Relaxed structures from a DFT study of the reaction Al-O-H* + HfCl4 → Al-O-HfCl3* + HCl (next cycle's ligand exchange; following O-H* + AlMe3 → O-AlMe2* + CH4 and then O-AlMe2* + H2O → O-AlMe(OH)* + CH4 and then O-AlMe(OH)* + H2O → O-Al(OH)2* + CH4; the grafted Al is bonded to one O and one OH of the surface) on α-cristobalite SiO2(101) with 4.9 single silanols per nm²

They can include metastable forms and reference structures, such as a clean host or a free molecule. Learned potentials proposed many of the starting structures, and made any amorphous part.

A slab (AlCl3H16HfO66Si32), relaxed in r2SCAN+rVV10 with the first 40 atoms held:
119
Lattice="12.8567 0 0 -2.0524 12.6918 0 0 0 27.5" pbc="T T F"
H 7.08 2.814 6
H 3.353 5.987 6
H -0.375 9.16 6
H 8.755 12.333 6
H 1.73 0.184 6.474
H 10.859 3.357 6.474
H 7.132 6.53 6.474
H 3.405 9.703 6.474
O 5.86 1.102 7.332
O 2.133 4.275 7.332
O 11.262 7.448 7.332
O 7.535 10.621 7.332
Si 6.589 2.542 7.355
Si 2.862 5.715 7.355
Si -0.866 8.888 7.355
Si 8.264 12.061 7.355
Si 2.254 0.294 7.843
O 9.266 0.518 7.774
Si 11.383 3.467 7.843
O 5.539 3.691 7.774
Si 7.656 6.64 7.843
O 1.812 6.864 7.774
Si 3.929 9.813 7.843
O 10.942 10.037 7.774
O 0 2.816 7.898
O 9.129 5.989 7.898
O 5.402 9.162 7.898
O 1.675 12.335 7.898
Si 5.232 0.017 8.345
O 2.383 1.84 8.29
Si 1.505 3.19 8.345
O 11.512 5.013 8.29
Si 10.634 6.363 8.345
O 7.785 8.186 8.29
Si 6.907 9.536 8.345
O 4.058 11.358 8.29
O 7.806 2.577 8.414
O 4.078 5.75 8.414
O 0.351 8.923 8.414
O 9.48 12.096 8.414
Si 1.652 8.063 8.849
Si 9.108 1.719 8.852
O 10.406 2.677 8.864
Si 5.375 4.89 8.853
O 6.676 5.85 8.865
O 2.955 9.021 8.864
Si 10.783 11.238 8.852
O -0.776 12.196 8.862
O 5.241 0.71 9.801
O 1.527 3.838 9.821
O 10.637 6.997 9.828
O 6.887 10.166 9.835
O 8.945 1.123 10.349
O 5.172 4.315 10.348
O 1.49 7.457 10.334
O 10.608 10.651 10.346
Si 4.545 0.453 11.23
O 1.767 11.704 11.157
O 0.066 2.21 11.255
Si 0.867 3.618 11.274
O 9.169 5.388 11.296
Si 9.983 6.785 11.286
Si 6.298 9.959 11.313
O 5.528 8.532 11.399
O 3.528 1.632 11.624
O -0.137 4.838 11.605
O 8.991 8.023 11.608
O 5.26 11.146 11.685
Si 9.452 1.38 11.87
Si 5.671 4.474 11.881
Si 1.949 7.707 11.867
Si -1.72 10.892 11.862
O 7.143 3.854 12.071
O 3.421 7.079 12.148
O -0.255 10.267 12.092
O 10.904 0.751 12.156
O 9.555 2.948 12.197
O 2.123 9.277 12.169
O -1.606 12.464 12.191
O 5.748 0.494 12.327
O 5.797 6.046 12.274
Si 1.296 10.663 12.326
Si 12.46 1.134 12.383
O 2.026 3.631 12.399
Si 8.668 4.288 12.382
O 11.149 6.798 12.4
Si 4.96 7.402 12.4
O 7.493 10.027 12.39
Si 5.026 12.382 12.692
O 8.375 0.619 12.833
Si 3.324 2.747 12.801
O 4.632 3.706 12.843
Si -0.376 5.955 12.759
O 0.879 6.973 12.815
Si 8.818 9.151 12.752
O 10.087 10.142 12.843
O 1.65 11.331 13.721
O -0.149 1.754 13.861
O 8.766 4.858 13.888
O 5.246 8.021 13.952
H 6.18 8.301 14.042
O 8.529 8.362 14.139
H 0.763 1.731 14.188
O 2.956 2.083 14.217
H 9.629 5.106 14.237
O -0.702 5.267 14.189
O 4.601 11.771 14.195
H -0.199 4.495 14.463
H 3.558 1.494 14.733
H 5.286 11.262 14.707
H 8.41 8.877 14.944
Al 2.833 11.561 14.933
Cl 2.863 6.773 15.398
O 4.519 0.383 15.657
Cl 6.382 9.959 15.846
O 3.203 10.101 15.79
Hf 4.271 8.582 15.945
H 4.961 0.76 16.417
Cl 4.58 8.113 18.202

A slab (AlCl3H16HfO66Si32), relaxed in r2SCAN+rVV10 with the first 40 atoms held:
119
Lattice="12.8567 0 0 -2.0524 12.6918 0 0 0 27.5" pbc="T T F"
H 7.08 2.814 6
H 3.353 5.987 6
H -0.375 9.16 6
H 8.755 12.333 6
H 1.73 0.184 6.474
H 10.859 3.357 6.474
H 7.132 6.53 6.474
H 3.405 9.703 6.474
O 5.86 1.102 7.332
O 2.133 4.275 7.332
O 11.262 7.448 7.332
O 7.535 10.621 7.332
Si 6.589 2.542 7.355
Si 2.862 5.715 7.355
Si -0.866 8.888 7.355
Si 8.264 12.061 7.355
Si 2.254 0.294 7.843
O 9.266 0.518 7.774
Si 11.383 3.467 7.843
O 5.539 3.691 7.774
Si 7.656 6.64 7.843
O 1.812 6.864 7.774
Si 3.929 9.813 7.843
O 10.942 10.037 7.774
O 0 2.816 7.898
O 9.129 5.989 7.898
O 5.402 9.162 7.898
O 1.675 12.335 7.898
Si 5.232 0.017 8.345
O 2.383 1.84 8.29
Si 1.505 3.19 8.345
O 11.512 5.013 8.29
Si 10.634 6.363 8.345
O 7.785 8.186 8.29
Si 6.907 9.536 8.345
O 4.058 11.358 8.29
O 7.806 2.577 8.414
O 4.078 5.75 8.414
O 0.351 8.923 8.414
O 9.48 12.096 8.414
Si 1.645 8.064 8.845
Si 9.106 1.718 8.858
O 10.407 2.672 8.866
Si 5.377 4.895 8.859
O 6.682 5.847 8.863
O 2.955 9.013 8.866
Si 10.781 11.237 8.852
O -0.776 12.196 8.862
O 5.244 0.678 9.819
O 1.528 3.822 9.827
O 10.65 6.996 9.828
O 6.97 10.162 9.83
O 1.394 7.469 10.321
O 10.594 10.653 10.343
O 8.919 1.149 10.369
O 5.185 4.369 10.375
Si 4.556 0.387 11.248
O 0.07 2.147 11.233
O 5.546 8.451 11.223
O 1.765 11.644 11.158
Si 0.865 3.559 11.271
O 9.258 5.294 11.26
Si 10.013 6.731 11.283
Si 6.339 9.859 11.274
O -0.154 4.762 11.619
O 8.977 7.916 11.643
O 5.278 11.045 11.601
O 3.562 1.578 11.663
Si 1.924 7.657 11.834
Si 9.404 1.329 11.908
Si 5.651 4.538 11.92
Si -1.756 10.854 11.871
O 3.401 7.016 11.959
O 7.134 3.943 12.127
O -0.285 10.235 12.083
O 10.876 0.734 12.155
O 2.078 9.216 12.218
O -1.645 12.421 12.241
O 9.468 2.88 12.336
Si 4.902 7.464 12.333
Si 1.264 10.617 12.331
O 5.761 0.375 12.351
Si 12.435 1.103 12.379
O 2.021 3.564 12.398
Si 8.68 4.29 12.401
O 5.741 6.087 12.395
O 11.186 6.764 12.393
O 7.466 9.89 12.422
Si 5.028 12.22 12.657
O 8.355 0.483 12.841
Si 3.339 2.718 12.809
O 4.624 3.706 12.844
Si -0.363 5.892 12.764
O 0.925 6.87 12.829
Si 8.813 9.05 12.799
O 10.052 10.084 12.823
O 4.984 8.335 13.719
O 1.607 11.31 13.721
O -0.183 1.775 13.842
O 8.864 4.993 13.858
H 4.916 10.479 14.129
O 4.578 11.397 14.083
H 0.718 1.714 14.191
O 2.996 2.08 14.245
H 9.766 5.026 14.207
O -0.702 5.194 14.194
H 8.484 7.438 14.305
O 8.674 8.38 14.259
H -0.307 4.335 14.375
H 4.614 7.907 14.505
H 3.651 1.514 14.719
Al 2.841 11.541 14.883
O 4.784 0.458 15.471
Cl -0.165 8.771 15.565
Cl 3.114 6.769 15.815
O 2.912 10.18 15.958
H 5.254 0.806 16.227
Hf 1.94 8.685 16.529
Cl 1.801 8.746 18.845

A slab (AlCl3H16HfO66Si32), relaxed in r2SCAN+rVV10 with the first 40 atoms held:
119
Lattice="12.8567 0 0 -2.0524 12.6918 0 0 0 27.5" pbc="T T F"
H 7.08 2.814 6
H 3.353 5.987 6
H -0.375 9.16 6
H 8.755 12.333 6
H 1.73 0.184 6.474
H 10.859 3.357 6.474
H 7.132 6.53 6.474
H 3.405 9.703 6.474
O 5.86 1.102 7.332
O 2.133 4.275 7.332
O 11.262 7.448 7.332
O 7.535 10.621 7.332
Si 6.589 2.542 7.355
Si 2.862 5.715 7.355
Si -0.866 8.888 7.355
Si 8.264 12.061 7.355
Si 2.254 0.294 7.843
O 9.266 0.518 7.774
Si 11.383 3.467 7.843
O 5.539 3.691 7.774
Si 7.656 6.64 7.843
O 1.812 6.864 7.774
Si 3.929 9.813 7.843
O 10.942 10.037 7.774
O 0 2.816 7.898
O 9.129 5.989 7.898
O 5.402 9.162 7.898
O 1.675 12.335 7.898
Si 5.232 0.017 8.345
O 2.383 1.84 8.29
Si 1.505 3.19 8.345
O 11.512 5.013 8.29
Si 10.634 6.363 8.345
O 7.785 8.186 8.29
Si 6.907 9.536 8.345
O 4.058 11.358 8.29
O 7.806 2.577 8.414
O 4.078 5.75 8.414
O 0.351 8.923 8.414
O 9.48 12.096 8.414
Si 9.107 1.72 8.85
Si 1.652 8.065 8.841
O 10.407 2.676 8.865
Si 5.377 4.892 8.857
O 6.678 5.851 8.863
O 2.954 9.021 8.863
Si 10.781 11.236 8.852
O -0.777 12.195 8.862
O 5.251 0.708 9.803
O 1.507 3.821 9.834
O 10.657 6.999 9.827
O 6.905 10.154 9.837
O 8.931 1.133 10.349
O 1.475 7.443 10.316
O 10.592 10.636 10.338
O 5.189 4.337 10.363
O 1.729 11.73 11.141
Si 4.539 0.459 11.227
O 9.159 5.378 11.247
O 0.065 2.214 11.317
Si 0.87 3.62 11.306
Si 9.979 6.774 11.27
Si 6.299 9.944 11.308
O 5.518 8.531 11.398
O 3.546 1.655 11.619
O -0.117 4.855 11.647
O 8.989 8.012 11.588
O 5.27 11.153 11.643
Si 1.954 7.728 11.831
Si 9.446 1.376 11.868
Si 5.673 4.507 11.901
Si -1.736 10.864 11.855
O 10.889 0.731 12.138
O 7.149 3.894 12.113
O 3.409 7.078 12.111
O 2.14 9.302 12.095
O -0.266 10.241 12.067
O 9.552 2.943 12.212
O -1.626 12.436 12.18
O 5.734 0.467 12.34
O 5.79 6.073 12.313
Si 1.28 10.661 12.291
Si 12.444 1.106 12.405
O 2.042 3.633 12.418
Si 8.687 4.299 12.367
O 11.116 6.757 12.416
Si 4.936 7.427 12.429
O 7.481 10.02 12.404
Si 8.795 9.128 12.749
Si 5.027 12.367 12.663
O 8.36 0.62 12.829
Si 3.343 2.753 12.812
Si -0.358 5.996 12.777
O 0.865 7.05 12.801
O 10.083 10.095 12.836
O 4.644 3.719 12.855
O 1.627 11.302 13.7
O 8.89 4.932 13.85
O -0.223 1.657 13.911
O 5.106 8.051 13.969
H 0.68 1.729 14.249
O 3 2.067 14.225
O -0.611 5.369 14.249
O 8.401 8.429 14.158
O 4.621 11.696 14.157
H 9.758 4.825 14.256
H 6.036 8.148 14.25
H 8.886 7.661 14.47
H 5.24 11.073 14.561
H 3.594 1.458 14.716
H 0.153 5.186 14.804
Al 2.837 11.445 14.898
Cl 2.873 6.322 15.297
O 3.267 9.939 15.621
O 4.561 0.25 15.671
Hf 3.942 8.267 16.15
H 4.996 0.59 16.452
Cl 6.236 8.589 16.663
Cl 3.138 8.131 18.331

A slab (AlCl3H16HfO66Si32), relaxed in r2SCAN+rVV10 with the first 40 atoms held:
119
Lattice="12.8567 0 0 -2.0524 12.6918 0 0 0 27.5" pbc="T T F"
H 7.08 2.814 6
H 3.353 5.987 6
H -0.375 9.16 6
H 8.755 12.333 6
H 1.73 0.184 6.474
H 10.859 3.357 6.474
H 7.132 6.53 6.474
H 3.405 9.703 6.474
O 5.86 1.102 7.332
O 2.133 4.275 7.332
O 11.262 7.448 7.332
O 7.535 10.621 7.332
Si 6.589 2.542 7.355
Si 2.862 5.715 7.355
Si -0.866 8.888 7.355
Si 8.264 12.061 7.355
Si 2.254 0.294 7.843
O 9.266 0.518 7.774
Si 11.383 3.467 7.843
O 5.539 3.691 7.774
Si 7.656 6.64 7.843
O 1.812 6.864 7.774
Si 3.929 9.813 7.843
O 10.942 10.037 7.774
O 0 2.816 7.898
O 9.129 5.989 7.898
O 5.402 9.162 7.898
O 1.675 12.335 7.898
Si 5.232 0.017 8.345
O 2.383 1.84 8.29
Si 1.505 3.19 8.345
O 11.512 5.013 8.29
Si 10.634 6.363 8.345
O 7.785 8.186 8.29
Si 6.907 9.536 8.345
O 4.058 11.358 8.29
O 7.806 2.577 8.414
O 4.078 5.75 8.414
O 0.351 8.923 8.414
O 9.48 12.096 8.414
Si 9.102 1.719 8.848
O 10.409 2.669 8.866
Si 5.378 4.895 8.86
O 6.682 5.846 8.863
Si 1.645 8.063 8.851
O 2.954 9.014 8.866
Si 10.782 11.241 8.855
O -0.773 12.196 8.862
O 5.293 0.679 9.808
O 1.551 3.793 9.845
O 10.641 6.999 9.827
O 6.929 10.137 9.844
O 8.874 1.137 10.34
O 1.398 7.484 10.337
O 5.186 4.362 10.375
O 10.606 10.699 10.364
O 1.807 11.609 11.123
Si 4.588 0.353 11.208
O 0.056 2.144 11.236
Si 0.885 3.532 11.291
O 9.241 5.306 11.258
Si 10.005 6.736 11.286
O 5.533 8.423 11.289
Si 6.311 9.839 11.302
O 3.537 1.525 11.553
O -0.096 4.758 11.64
O 5.265 11.042 11.647
O 8.986 7.932 11.657
Si 9.404 1.327 11.857
Si 5.665 4.519 11.919
Si 1.914 7.66 11.86
Si -1.754 10.887 11.897
O 10.862 0.673 12.029
O 3.38 7.01 12.005
O 7.146 3.916 12.112
O -0.274 10.282 12.102
O 5.755 0.391 12.342
O 9.51 2.878 12.268
O 2.076 9.22 12.252
Si 1.284 10.627 12.326
O -1.65 12.447 12.33
Si 12.381 1.11 12.371
O 2.038 3.471 12.439
Si 8.693 4.273 12.389
O 5.722 6.055 12.416
O 11.189 6.746 12.382
Si 4.881 7.439 12.417
O 7.464 9.893 12.428
Si 3.387 2.638 12.721
Si 5.037 12.257 12.663
O 8.364 0.518 12.822
O 4.641 3.629 12.811
Si -0.363 5.883 12.777
Si 8.817 9.068 12.81
O 10.061 10.096 12.833
O 0.9 6.893 12.855
O 1.636 11.393 13.693
O 12.503 1.883 13.79
O 5 8.203 13.834
H 3.105 0.776 13.866
O 8.865 4.93 13.859
O 3.25 1.713 14.099
O 4.619 11.565 14.145
H 9.759 5.025 14.21
O -0.715 5.168 14.191
H -0.382 4.275 14.337
O 8.724 8.435 14.288
H 8.194 7.646 14.428
H 4.257 8.54 14.371
H 0.086 1.463 14.547
H 5.174 10.831 14.455
Al 2.875 11.343 14.915
O 3.297 9.76 15.461
O 4.676 0.027 15.903
Cl 4.394 3.679 16.134
H 2.921 9.334 16.23
Cl 1.291 0.85 16.313
Hf 3.597 1.481 16.447
Cl 3.805 1.343 18.764
